Relaxed structures from a DFT study of the reaction Si2H6(g) → SiH3* + SiH3* (dissociative adsorption; SiH3 goes to the C atom and SiH3 to the Si atom) at an atom of a step's edge and a top atom bonded to it (bare C and bare Si) on otherwise H-covered 4H-SiC(0001) with bilayer steps

They can include metastable forms and reference structures, such as a clean host or a free molecule. Learned potentials proposed many of the starting structures, and made any amorphous part.

A slab (C80H68Si82), relaxed in r2SCAN+rVV10 with the first 96 atoms held:
230
Lattice="12.2996 0 0 0 21.3035 0 0 0 25" pbc="T T F"
H 0 1.775 6
H 3.075 1.775 6
H 6.15 1.775 6
H 9.225 1.775 6
H 1.537 4.438 6
H 4.612 4.438 6
H 7.687 4.438 6
H 10.762 4.438 6
H 0 7.101 6
H 3.075 7.101 6
H 6.15 7.101 6
H 9.225 7.101 6
H 1.537 9.764 6
H 4.612 9.764 6
H 7.687 9.764 6
H 10.762 9.764 6
H 0 12.427 6
H 3.075 12.427 6
H 6.15 12.427 6
H 9.225 12.427 6
H 1.537 15.09 6
H 4.612 15.09 6
H 7.687 15.09 6
H 10.762 15.09 6
H 0 17.753 6
H 3.075 17.753 6
H 6.15 17.753 6
H 9.225 17.753 6
H 1.537 20.416 6
H 4.612 20.416 6
H 7.687 20.416 6
H 10.762 20.416 6
C 0 1.775 7.08
C 3.075 1.775 7.08
C 6.15 1.775 7.08
C 9.225 1.775 7.08
C 1.537 4.438 7.08
C 4.612 4.438 7.08
C 7.687 4.438 7.08
C 10.762 4.438 7.08
C 0 7.101 7.08
C 3.075 7.101 7.08
C 6.15 7.101 7.08
C 9.225 7.101 7.08
C 1.537 9.764 7.08
C 4.612 9.764 7.08
C 7.687 9.764 7.08
C 10.762 9.764 7.08
C 0 12.427 7.08
C 3.075 12.427 7.08
C 6.15 12.427 7.08
C 9.225 12.427 7.08
C 1.537 15.09 7.08
C 4.612 15.09 7.08
C 7.687 15.09 7.08
C 10.762 15.09 7.08
C 0 17.753 7.08
C 3.075 17.753 7.08
C 6.15 17.753 7.08
C 9.225 17.753 7.08
C 1.537 20.416 7.08
C 4.612 20.416 7.08
C 7.687 20.416 7.08
C 10.762 20.416 7.08
Si 0 0 7.707
Si 3.075 0 7.707
Si 6.15 0 7.707
Si 9.225 0 7.707
Si 1.537 2.663 7.707
Si 4.612 2.663 7.707
Si 7.687 2.663 7.707
Si 10.762 2.663 7.707
Si 0 5.326 7.707
Si 3.075 5.326 7.707
Si 6.15 5.326 7.707
Si 9.225 5.326 7.707
Si 1.537 7.989 7.707
Si 4.612 7.989 7.707
Si 7.687 7.989 7.707
Si 10.762 7.989 7.707
Si 0 10.652 7.707
Si 3.075 10.652 7.707
Si 6.15 10.652 7.707
Si 9.225 10.652 7.707
Si 1.537 13.315 7.707
Si 4.612 13.315 7.707
Si 7.687 13.315 7.707
Si 10.762 13.315 7.707
Si 0 15.978 7.707
Si 3.075 15.978 7.707
Si 6.15 15.978 7.707
Si 9.225 15.978 7.707
Si 1.537 18.641 7.707
Si 4.612 18.641 7.707
Si 7.687 18.641 7.707
Si 10.762 18.641 7.707
C 0 0.006 9.546
C 3.075 0.007 9.546
C 6.15 0.007 9.547
C 9.225 0.007 9.546
C 1.537 2.649 9.578
C 4.613 2.65 9.579
C 7.687 2.651 9.58
C 10.762 2.65 9.579
C 0 5.298 9.601
C 3.074 5.296 9.6
C 6.15 5.296 9.606
C 9.225 5.298 9.602
C 1.537 7.969 9.602
C 4.609 7.974 9.59
C 7.687 7.969 9.604
C 10.762 7.969 9.604
C 0 10.644 9.61
C 3.072 10.648 9.607
C 6.152 10.646 9.606
C 9.228 10.646 9.612
C 1.538 13.322 9.594
C 4.613 13.32 9.597
C 7.689 13.323 9.591
C 10.763 13.321 9.596
C 0 15.995 9.6
C 3.075 15.995 9.6
C 6.15 15.995 9.6
C 9.225 15.996 9.6
C 1.538 18.677 9.65
C 4.613 18.677 9.65
C 7.687 18.677 9.65
C 10.762 18.677 9.65
Si 0 1.756 10.172
Si 3.074 1.757 10.172
Si 6.15 1.757 10.172
Si 9.225 1.757 10.172
Si 1.538 4.401 10.23
Si 4.608 4.401 10.23
Si 7.689 4.401 10.232
Si 10.764 4.401 10.23
Si 0.003 7.068 10.233
Si 3.078 7.07 10.232
Si 6.139 7.07 10.214
Si 9.227 7.067 10.232
Si 1.543 9.747 10.247
Si 10.766 9.745 10.245
Si 7.687 9.752 10.223
Si 0.003 12.429 10.206
Si 3.076 12.426 10.218
Si 6.151 12.428 10.211
Si 9.224 12.434 10.205
Si 1.538 15.099 10.213
Si 4.613 15.098 10.214
Si 7.687 15.099 10.212
Si 10.763 15.101 10.213
Si 0 17.771 10.244
Si 3.075 17.77 10.244
Si 6.15 17.771 10.244
Si 9.225 17.772 10.244
Si 4.607 9.765 10.287
Si 1.538 20.496 10.257
Si 4.613 20.496 10.257
Si 7.687 20.497 10.257
Si 10.762 20.496 10.256
H 0 12.464 11.698
H 3.062 12.477 11.706
H 6.177 12.479 11.696
H 9.221 12.464 11.698
H 1.537 15.093 11.704
H 4.615 15.097 11.705
H 7.688 15.091 11.703
H 10.762 15.094 11.704
H 0 17.736 11.736
H 3.075 17.737 11.736
H 6.15 17.736 11.736
H 9.225 17.737 11.736
C -0.001 1.587 12.048
C 3.075 1.588 12.048
C 6.15 1.59 12.049
C 9.225 1.588 12.049
C 1.535 4.292 12.117
C 4.612 4.296 12.119
C 7.689 4.295 12.122
C 10.762 4.295 12.118
C 0 6.994 12.121
C 3.066 6.99 12.118
C 6.157 6.988 12.138
C 9.226 6.994 12.123
C 1.544 9.637 12.123
C 7.685 9.639 12.128
C 10.762 9.636 12.124
C 4.604 9.664 12.114
Si 1.537 0.52 12.346
Si 4.612 0.52 12.347
Si 7.687 0.52 12.347
Si 10.762 0.518 12.346
Si 6.082 8.809 12.508
H 1.551 10.655 12.537
H 7.651 10.665 12.52
H 10.764 10.652 12.543
Si 0.001 3.363 12.719
Si 3.072 3.364 12.719
Si 6.149 3.365 12.721
Si 9.228 3.362 12.72
Si 1.539 6.087 12.731
Si 4.595 6.089 12.729
Si 7.698 6.083 12.738
Si 10.768 6.087 12.734
Si 3.12 8.8 12.721
Si 0.011 8.772 12.751
Si 9.228 8.766 12.751
H 1.538 21.203 13.698
H 4.613 21.204 13.699
H 7.687 21.204 13.699
H 10.761 21.201 13.698
H 5.689 12.273 13.828
H 12.298 3.35 14.209
H 3.074 3.352 14.209
H 6.149 3.353 14.211
H 9.227 3.35 14.211
H 1.528 6.086 14.223
H 4.614 6.101 14.224
H 7.693 6.098 14.232
H 10.761 6.096 14.226
H 3.112 8.746 14.221
H 0 8.771 14.243
H 9.216 8.772 14.243
H 6.116 8.611 14.295
H 3.445 11.415 14.421
Si 4.855 11.576 14.829
Si 5.875 9.579 15.48
H 7.262 9.782 15.965
H 4.895 12.36 16.099
H 5.128 8.729 16.435

A slab (C80H68Si82), relaxed in r2SCAN+rVV10 with the first 96 atoms held:
230
Lattice="12.2996 0 0 0 21.3035 0 0 0 25" pbc="T T F"
H 0 1.775 6
H 3.075 1.775 6
H 6.15 1.775 6
H 9.225 1.775 6
H 1.537 4.438 6
H 4.612 4.438 6
H 7.687 4.438 6
H 10.762 4.438 6
H 0 7.101 6
H 3.075 7.101 6
H 6.15 7.101 6
H 9.225 7.101 6
H 1.537 9.764 6
H 4.612 9.764 6
H 7.687 9.764 6
H 10.762 9.764 6
H 0 12.427 6
H 3.075 12.427 6
H 6.15 12.427 6
H 9.225 12.427 6
H 1.537 15.09 6
H 4.612 15.09 6
H 7.687 15.09 6
H 10.762 15.09 6
H 0 17.753 6
H 3.075 17.753 6
H 6.15 17.753 6
H 9.225 17.753 6
H 1.537 20.416 6
H 4.612 20.416 6
H 7.687 20.416 6
H 10.762 20.416 6
C 0 1.775 7.08
C 3.075 1.775 7.08
C 6.15 1.775 7.08
C 9.225 1.775 7.08
C 1.537 4.438 7.08
C 4.612 4.438 7.08
C 7.687 4.438 7.08
C 10.762 4.438 7.08
C 0 7.101 7.08
C 3.075 7.101 7.08
C 6.15 7.101 7.08
C 9.225 7.101 7.08
C 1.537 9.764 7.08
C 4.612 9.764 7.08
C 7.687 9.764 7.08
C 10.762 9.764 7.08
C 0 12.427 7.08
C 3.075 12.427 7.08
C 6.15 12.427 7.08
C 9.225 12.427 7.08
C 1.537 15.09 7.08
C 4.612 15.09 7.08
C 7.687 15.09 7.08
C 10.762 15.09 7.08
C 0 17.753 7.08
C 3.075 17.753 7.08
C 6.15 17.753 7.08
C 9.225 17.753 7.08
C 1.537 20.416 7.08
C 4.612 20.416 7.08
C 7.687 20.416 7.08
C 10.762 20.416 7.08
Si 0 0 7.707
Si 3.075 0 7.707
Si 6.15 0 7.707
Si 9.225 0 7.707
Si 1.537 2.663 7.707
Si 4.612 2.663 7.707
Si 7.687 2.663 7.707
Si 10.762 2.663 7.707
Si 0 5.326 7.707
Si 3.075 5.326 7.707
Si 6.15 5.326 7.707
Si 9.225 5.326 7.707
Si 1.537 7.989 7.707
Si 4.612 7.989 7.707
Si 7.687 7.989 7.707
Si 10.762 7.989 7.707
Si 0 10.652 7.707
Si 3.075 10.652 7.707
Si 6.15 10.652 7.707
Si 9.225 10.652 7.707
Si 1.537 13.315 7.707
Si 4.612 13.315 7.707
Si 7.687 13.315 7.707
Si 10.762 13.315 7.707
Si 0 15.978 7.707
Si 3.075 15.978 7.707
Si 6.15 15.978 7.707
Si 9.225 15.978 7.707
Si 1.537 18.641 7.707
Si 4.612 18.641 7.707
Si 7.687 18.641 7.707
Si 10.762 18.641 7.707
C 0 0.007 9.547
C 3.075 0.007 9.547
C 6.15 0.007 9.547
C 9.225 0.007 9.547
C 1.537 2.649 9.579
C 4.613 2.65 9.58
C 7.687 2.651 9.58
C 10.762 2.65 9.579
C 0 5.297 9.602
C 3.074 5.297 9.601
C 6.15 5.295 9.605
C 9.225 5.298 9.603
C 1.537 7.969 9.602
C 4.609 7.974 9.589
C 7.687 7.968 9.603
C 10.762 7.968 9.604
C 0 10.644 9.609
C 3.073 10.647 9.608
C 6.153 10.647 9.607
C 9.23 10.646 9.61
C 1.538 13.322 9.593
C 4.613 13.319 9.598
C 7.688 13.322 9.593
C 10.763 13.321 9.595
C 0 15.996 9.6
C 3.075 15.995 9.6
C 6.15 15.995 9.6
C 9.225 15.996 9.6
C 1.538 18.677 9.65
C 4.613 18.677 9.65
C 7.687 18.678 9.65
C 10.762 18.677 9.65
Si 0 1.756 10.172
Si 3.074 1.757 10.172
Si 6.149 1.757 10.172
Si 9.225 1.757 10.172
Si 1.538 4.401 10.23
Si 4.608 4.401 10.231
Si 7.689 4.401 10.231
Si 10.764 4.401 10.23
Si 0.004 7.068 10.234
Si 3.078 7.071 10.234
Si 6.138 7.07 10.21
Si 9.227 7.067 10.23
Si 1.543 9.747 10.247
Si 10.767 9.745 10.244
Si 7.688 9.752 10.219
Si 0.003 12.43 10.205
Si 3.075 12.426 10.22
Si 6.15 12.429 10.218
Si 9.224 12.434 10.204
Si 1.538 15.098 10.213
Si 4.613 15.098 10.215
Si 7.687 15.1 10.213
Si 10.763 15.101 10.213
Si 0 17.771 10.244
Si 3.075 17.77 10.244
Si 6.15 17.77 10.244
Si 9.225 17.771 10.244
Si 4.609 9.765 10.292
Si 1.538 20.496 10.256
Si 4.612 20.496 10.257
Si 7.687 20.496 10.256
Si 10.762 20.496 10.256
H 3.057 12.478 11.706
H 6.172 12.477 11.705
H 9.223 12.461 11.697
H 12.298 12.464 11.697
H 1.536 15.094 11.703
H 4.613 15.099 11.705
H 7.689 15.093 11.703
H 10.762 15.094 11.704
H 0 17.737 11.736
H 3.075 17.737 11.736
H 6.15 17.737 11.736
H 9.225 17.737 11.736
C -0.001 1.587 12.048
C 3.075 1.589 12.049
C 6.15 1.59 12.05
C 9.225 1.588 12.049
C 1.535 4.291 12.118
C 4.612 4.297 12.121
C 7.689 4.294 12.121
C 10.762 4.295 12.119
C 0 6.994 12.122
C 3.066 6.991 12.121
C 6.158 6.987 12.133
C 9.226 6.994 12.122
C 1.543 9.637 12.119
C 7.688 9.639 12.117
C 10.763 9.636 12.123
C 4.604 9.655 12.118
Si 1.538 0.519 12.346
Si 4.612 0.52 12.346
Si 7.687 0.52 12.347
Si 10.762 0.518 12.346
Si 6.086 8.81 12.496
H 1.551 10.653 12.537
H 7.65 10.661 12.516
H 10.766 10.653 12.54
Si 0.001 3.362 12.719
Si 3.072 3.364 12.719
Si 6.149 3.365 12.72
Si 9.228 3.362 12.72
Si 1.54 6.088 12.732
Si 4.596 6.092 12.727
Si 7.697 6.084 12.728
Si 10.768 6.087 12.733
Si 0.012 8.772 12.75
Si 3.117 8.803 12.731
Si 9.227 8.768 12.742
H 1.538 21.204 13.698
H 4.613 21.205 13.699
H 7.687 21.205 13.699
H 10.761 21.201 13.698
H 12.297 3.349 14.21
H 3.074 3.351 14.21
H 6.151 3.354 14.212
H 9.226 3.353 14.211
H 1.533 6.088 14.225
H 4.625 6.108 14.224
H 7.69 6.098 14.225
H 10.755 6.098 14.226
H 3.082 8.754 14.226
H 9.202 8.775 14.237
H 12.297 8.771 14.242
H 6.173 8.529 14.295
H 7.081 10.337 15.545
Si 6.315 9.083 15.72
H 4.924 9.369 16.131
H 8.773 7.256 16.542
H 6.614 6.168 16.869
Si 7.375 7.432 16.994
H 7.352 7.894 18.405

A slab (C80H68Si82), relaxed in r2SCAN+rVV10 with the first 96 atoms held:
230
Lattice="12.2996 0 0 0 21.3035 0 0 0 25" pbc="T T F"
H 0 1.775 6
H 3.075 1.775 6
H 6.15 1.775 6
H 9.225 1.775 6
H 1.537 4.438 6
H 4.612 4.438 6
H 7.687 4.438 6
H 10.762 4.438 6
H 0 7.101 6
H 3.075 7.101 6
H 6.15 7.101 6
H 9.225 7.101 6
H 1.537 9.764 6
H 4.612 9.764 6
H 7.687 9.764 6
H 10.762 9.764 6
H 0 12.427 6
H 3.075 12.427 6
H 6.15 12.427 6
H 9.225 12.427 6
H 1.537 15.09 6
H 4.612 15.09 6
H 7.687 15.09 6
H 10.762 15.09 6
H 0 17.753 6
H 3.075 17.753 6
H 6.15 17.753 6
H 9.225 17.753 6
H 1.537 20.416 6
H 4.612 20.416 6
H 7.687 20.416 6
H 10.762 20.416 6
C 0 1.775 7.08
C 3.075 1.775 7.08
C 6.15 1.775 7.08
C 9.225 1.775 7.08
C 1.537 4.438 7.08
C 4.612 4.438 7.08
C 7.687 4.438 7.08
C 10.762 4.438 7.08
C 0 7.101 7.08
C 3.075 7.101 7.08
C 6.15 7.101 7.08
C 9.225 7.101 7.08
C 1.537 9.764 7.08
C 4.612 9.764 7.08
C 7.687 9.764 7.08
C 10.762 9.764 7.08
C 0 12.427 7.08
C 3.075 12.427 7.08
C 6.15 12.427 7.08
C 9.225 12.427 7.08
C 1.537 15.09 7.08
C 4.612 15.09 7.08
C 7.687 15.09 7.08
C 10.762 15.09 7.08
C 0 17.753 7.08
C 3.075 17.753 7.08
C 6.15 17.753 7.08
C 9.225 17.753 7.08
C 1.537 20.416 7.08
C 4.612 20.416 7.08
C 7.687 20.416 7.08
C 10.762 20.416 7.08
Si 0 0 7.707
Si 3.075 0 7.707
Si 6.15 0 7.707
Si 9.225 0 7.707
Si 1.537 2.663 7.707
Si 4.612 2.663 7.707
Si 7.687 2.663 7.707
Si 10.762 2.663 7.707
Si 0 5.326 7.707
Si 3.075 5.326 7.707
Si 6.15 5.326 7.707
Si 9.225 5.326 7.707
Si 1.537 7.989 7.707
Si 4.612 7.989 7.707
Si 7.687 7.989 7.707
Si 10.762 7.989 7.707
Si 0 10.652 7.707
Si 3.075 10.652 7.707
Si 6.15 10.652 7.707
Si 9.225 10.652 7.707
Si 1.537 13.315 7.707
Si 4.612 13.315 7.707
Si 7.687 13.315 7.707
Si 10.762 13.315 7.707
Si 0 15.978 7.707
Si 3.075 15.978 7.707
Si 6.15 15.978 7.707
Si 9.225 15.978 7.707
Si 1.537 18.641 7.707
Si 4.612 18.641 7.707
Si 7.687 18.641 7.707
Si 10.762 18.641 7.707
C 0 0.007 9.546
C 3.075 0.007 9.547
C 6.15 0.007 9.547
C 9.225 0.007 9.547
C 1.537 2.649 9.579
C 4.613 2.65 9.579
C 7.687 2.651 9.58
C 10.762 2.65 9.579
C 0 5.297 9.602
C 3.074 5.296 9.6
C 6.15 5.295 9.605
C 9.225 5.297 9.603
C 1.537 7.969 9.602
C 4.609 7.974 9.59
C 7.687 7.968 9.602
C 10.762 7.969 9.604
C 0 10.644 9.61
C 3.073 10.647 9.608
C 6.153 10.647 9.607
C 9.23 10.646 9.609
C 1.537 13.322 9.593
C 4.613 13.319 9.598
C 7.688 13.322 9.593
C 10.763 13.321 9.595
C 0 15.996 9.6
C 3.075 15.995 9.6
C 6.15 15.995 9.6
C 9.225 15.996 9.6
C 1.538 18.677 9.65
C 4.613 18.677 9.65
C 7.687 18.677 9.65
C 10.762 18.677 9.65
Si 0 1.756 10.172
Si 3.074 1.757 10.172
Si 6.149 1.757 10.172
Si 9.225 1.757 10.172
Si 1.538 4.401 10.23
Si 4.608 4.401 10.23
Si 7.689 4.401 10.232
Si 10.764 4.401 10.23
Si 0.004 7.068 10.234
Si 3.078 7.071 10.234
Si 6.138 7.07 10.211
Si 9.227 7.067 10.23
Si 1.543 9.747 10.247
Si 10.767 9.746 10.244
Si 7.689 9.752 10.217
Si 0.003 12.43 10.205
Si 3.075 12.426 10.22
Si 6.151 12.428 10.218
Si 9.224 12.434 10.204
Si 1.538 15.098 10.213
Si 4.613 15.098 10.215
Si 7.687 15.1 10.212
Si 10.763 15.101 10.213
Si 0 17.771 10.244
Si 3.075 17.77 10.244
Si 6.15 17.77 10.244
Si 9.225 17.771 10.244
Si 4.609 9.765 10.293
Si 1.538 20.496 10.256
Si 4.612 20.496 10.257
Si 7.687 20.496 10.257
Si 10.762 20.496 10.256
H 3.057 12.478 11.706
H 6.173 12.476 11.705
H 9.223 12.461 11.697
H 12.298 12.464 11.697
H 1.536 15.094 11.703
H 4.613 15.099 11.705
H 7.689 15.093 11.703
H 10.762 15.094 11.704
H 0 17.737 11.736
H 3.075 17.737 11.736
H 6.15 17.737 11.736
H 9.225 17.737 11.736
C -0.001 1.587 12.048
C 3.075 1.589 12.048
C 6.15 1.59 12.049
C 9.225 1.587 12.048
C 1.535 4.292 12.118
C 4.613 4.296 12.12
C 7.689 4.294 12.123
C 10.762 4.295 12.12
C 0 6.993 12.123
C 3.065 6.991 12.12
C 6.158 6.987 12.135
C 9.226 6.993 12.121
C 1.543 9.636 12.12
C 7.689 9.638 12.113
C 10.762 9.636 12.124
C 4.605 9.655 12.12
Si 1.537 0.52 12.346
Si 4.612 0.52 12.346
Si 7.687 0.52 12.346
Si 10.762 0.518 12.346
Si 6.087 8.811 12.497
H 1.55 10.653 12.537
H 7.65 10.66 12.512
H 10.763 10.652 12.543
Si 0.001 3.362 12.719
Si 3.072 3.364 12.719
Si 6.148 3.364 12.72
Si 9.228 3.361 12.72
Si 1.54 6.088 12.732
Si 4.595 6.091 12.727
Si 7.697 6.083 12.732
Si 10.767 6.087 12.734
Si 3.117 8.803 12.731
Si 9.226 8.767 12.74
Si 0.012 8.772 12.75
H 1.538 21.204 13.699
H 4.613 21.205 13.699
H 7.687 21.205 13.699
H 10.761 21.202 13.699
H 9.227 3.348 14.211
H 12.298 3.349 14.21
H 3.075 3.351 14.21
H 6.149 3.353 14.212
H 1.533 6.088 14.225
H 4.618 6.102 14.223
H 7.694 6.103 14.229
H 10.753 6.1 14.228
H 3.083 8.748 14.226
H 9.197 8.775 14.235
H 12.297 8.771 14.242
H 6.195 8.521 14.297
H 7.07 10.546 15.216
Si 6.302 9.338 15.593
H 4.903 9.681 15.923
H 8.75 7.676 16.729
Si 7.349 7.924 17.136
H 6.586 6.656 17.206
H 7.316 8.601 18.458

A slab (C80H68Si82), relaxed in r2SCAN+rVV10 with the first 96 atoms held:
230
Lattice="12.2996 0 0 0 21.3035 0 0 0 25" pbc="T T F"
H 0 1.775 6
H 3.075 1.775 6
H 6.15 1.775 6
H 9.225 1.775 6
H 1.537 4.438 6
H 4.612 4.438 6
H 7.687 4.438 6
H 10.762 4.438 6
H 0 7.101 6
H 3.075 7.101 6
H 6.15 7.101 6
H 9.225 7.101 6
H 1.537 9.764 6
H 4.612 9.764 6
H 7.687 9.764 6
H 10.762 9.764 6
H 0 12.427 6
H 3.075 12.427 6
H 6.15 12.427 6
H 9.225 12.427 6
H 1.537 15.09 6
H 4.612 15.09 6
H 7.687 15.09 6
H 10.762 15.09 6
H 0 17.753 6
H 3.075 17.753 6
H 6.15 17.753 6
H 9.225 17.753 6
H 1.537 20.416 6
H 4.612 20.416 6
H 7.687 20.416 6
H 10.762 20.416 6
C 0 1.775 7.08
C 3.075 1.775 7.08
C 6.15 1.775 7.08
C 9.225 1.775 7.08
C 1.537 4.438 7.08
C 4.612 4.438 7.08
C 7.687 4.438 7.08
C 10.762 4.438 7.08
C 0 7.101 7.08
C 3.075 7.101 7.08
C 6.15 7.101 7.08
C 9.225 7.101 7.08
C 1.537 9.764 7.08
C 4.612 9.764 7.08
C 7.687 9.764 7.08
C 10.762 9.764 7.08
C 0 12.427 7.08
C 3.075 12.427 7.08
C 6.15 12.427 7.08
C 9.225 12.427 7.08
C 1.537 15.09 7.08
C 4.612 15.09 7.08
C 7.687 15.09 7.08
C 10.762 15.09 7.08
C 0 17.753 7.08
C 3.075 17.753 7.08
C 6.15 17.753 7.08
C 9.225 17.753 7.08
C 1.537 20.416 7.08
C 4.612 20.416 7.08
C 7.687 20.416 7.08
C 10.762 20.416 7.08
Si 0 0 7.707
Si 3.075 0 7.707
Si 6.15 0 7.707
Si 9.225 0 7.707
Si 1.537 2.663 7.707
Si 4.612 2.663 7.707
Si 7.687 2.663 7.707
Si 10.762 2.663 7.707
Si 0 5.326 7.707
Si 3.075 5.326 7.707
Si 6.15 5.326 7.707
Si 9.225 5.326 7.707
Si 1.537 7.989 7.707
Si 4.612 7.989 7.707
Si 7.687 7.989 7.707
Si 10.762 7.989 7.707
Si 0 10.652 7.707
Si 3.075 10.652 7.707
Si 6.15 10.652 7.707
Si 9.225 10.652 7.707
Si 1.537 13.315 7.707
Si 4.612 13.315 7.707
Si 7.687 13.315 7.707
Si 10.762 13.315 7.707
Si 0 15.978 7.707
Si 3.075 15.978 7.707
Si 6.15 15.978 7.707
Si 9.225 15.978 7.707
Si 1.537 18.641 7.707
Si 4.612 18.641 7.707
Si 7.687 18.641 7.707
Si 10.762 18.641 7.707
C 0.001 0.006 9.546
C 3.075 0.005 9.546
C 6.15 0.005 9.546
C 9.225 0.005 9.546
C 1.538 2.649 9.578
C 4.613 2.649 9.578
C 7.687 2.648 9.576
C 10.763 2.648 9.578
C 0.001 5.296 9.6
C 3.077 5.298 9.598
C 6.149 5.3 9.601
C 9.226 5.295 9.598
C 1.538 7.967 9.601
C 4.614 7.989 9.623
C 7.688 7.967 9.604
C 10.763 7.967 9.601
C 0.001 10.644 9.609
C 3.075 10.644 9.614
C 6.152 10.644 9.616
C 9.224 10.643 9.612
C 1.524 13.328 9.575
C 4.61 13.314 9.613
C 7.696 13.327 9.58
C 10.761 13.321 9.595
C 3.075 15.993 9.6
C 6.149 15.993 9.6
C 9.225 15.996 9.6
C 12.298 15.997 9.6
C 1.538 18.676 9.649
C 4.612 18.676 9.65
C 7.687 18.676 9.649
C 10.762 18.677 9.649
Si 0.001 1.755 10.172
Si 3.075 1.755 10.172
Si 6.15 1.755 10.171
Si 9.225 1.755 10.171
Si 1.539 4.401 10.228
Si 4.613 4.4 10.228
Si 7.687 4.399 10.225
Si 10.763 4.399 10.229
Si 0.001 7.065 10.233
Si 3.078 7.068 10.229
Si 6.15 7.071 10.24
Si 9.226 7.064 10.229
Si 1.538 9.742 10.244
Si 10.763 9.744 10.243
Si 3.045 12.432 10.191
Si 6.173 12.43 10.196
Si 9.224 12.429 10.204
Si 12.298 12.43 10.202
Si 1.534 15.1 10.209
Si 4.612 15.1 10.22
Si 7.689 15.1 10.211
Si 10.762 15.101 10.214
Si -0.001 17.772 10.245
Si 3.075 17.77 10.245
Si 6.15 17.77 10.245
Si 9.225 17.772 10.245
Si 7.687 9.74 10.252
Si 4.615 9.775 10.295
Si 1.538 20.495 10.257
Si 4.612 20.495 10.257
Si 7.687 20.495 10.257
Si 10.763 20.496 10.257
H 0.01 12.469 11.693
H 2.906 12.471 11.663
H 6.287 12.466 11.673
H 9.215 12.469 11.695
H 1.536 15.078 11.699
H 4.612 15.103 11.71
H 7.687 15.082 11.701
H 10.762 15.093 11.704
H 0 17.736 11.737
H 3.075 17.734 11.736
H 6.15 17.734 11.736
H 9.224 17.737 11.736
C 0.001 1.586 12.048
C 3.076 1.585 12.047
C 6.15 1.585 12.047
C 9.226 1.585 12.047
C 1.539 4.291 12.115
C 4.613 4.289 12.115
C 7.689 4.286 12.108
C 10.764 4.29 12.116
C 0.002 6.989 12.12
C 3.079 6.985 12.107
C 6.153 6.985 12.127
C 9.23 6.984 12.113
C 1.541 9.627 12.118
C 7.69 9.623 12.131
C 10.765 9.632 12.117
C 4.614 9.706 12.213
Si 1.538 0.517 12.346
Si 4.613 0.517 12.347
Si 7.688 0.517 12.346
Si 10.764 0.517 12.346
H 1.54 10.64 12.545
H 10.76 10.645 12.545
H 7.707 10.636 12.557
Si 0.002 3.361 12.718
Si 3.076 3.36 12.718
Si 6.152 3.361 12.716
Si 9.226 3.36 12.716
Si 1.541 6.083 12.73
Si 4.612 6.078 12.729
Si 7.696 6.073 12.726
Si 10.765 6.08 12.732
Si 0.002 8.765 12.75
Si 9.234 8.756 12.745
Si 3.069 8.749 12.755
Si 6.159 8.752 12.81
H 4.525 12.572 12.84
Si 4.625 11.212 13.386
H 1.538 21.199 13.698
H 4.613 21.2 13.698
H 7.688 21.201 13.698
H 10.764 21.198 13.696
H 3.077 3.35 14.208
H 0.003 3.35 14.208
H 6.155 3.354 14.207
H 9.221 3.351 14.207
H 1.548 6.095 14.221
H 4.597 6.093 14.221
H 7.724 6.059 14.213
H 10.761 6.092 14.223
H 3.027 8.675 14.239
H 9.25 8.741 14.235
H 0.001 8.771 14.24
H 5.899 11.2 14.157
H 3.502 11.06 14.348
Si 6.223 8.724 15.198
H 6.473 7.368 15.745
H 7.296 9.632 15.678
H 4.933 9.207 15.755
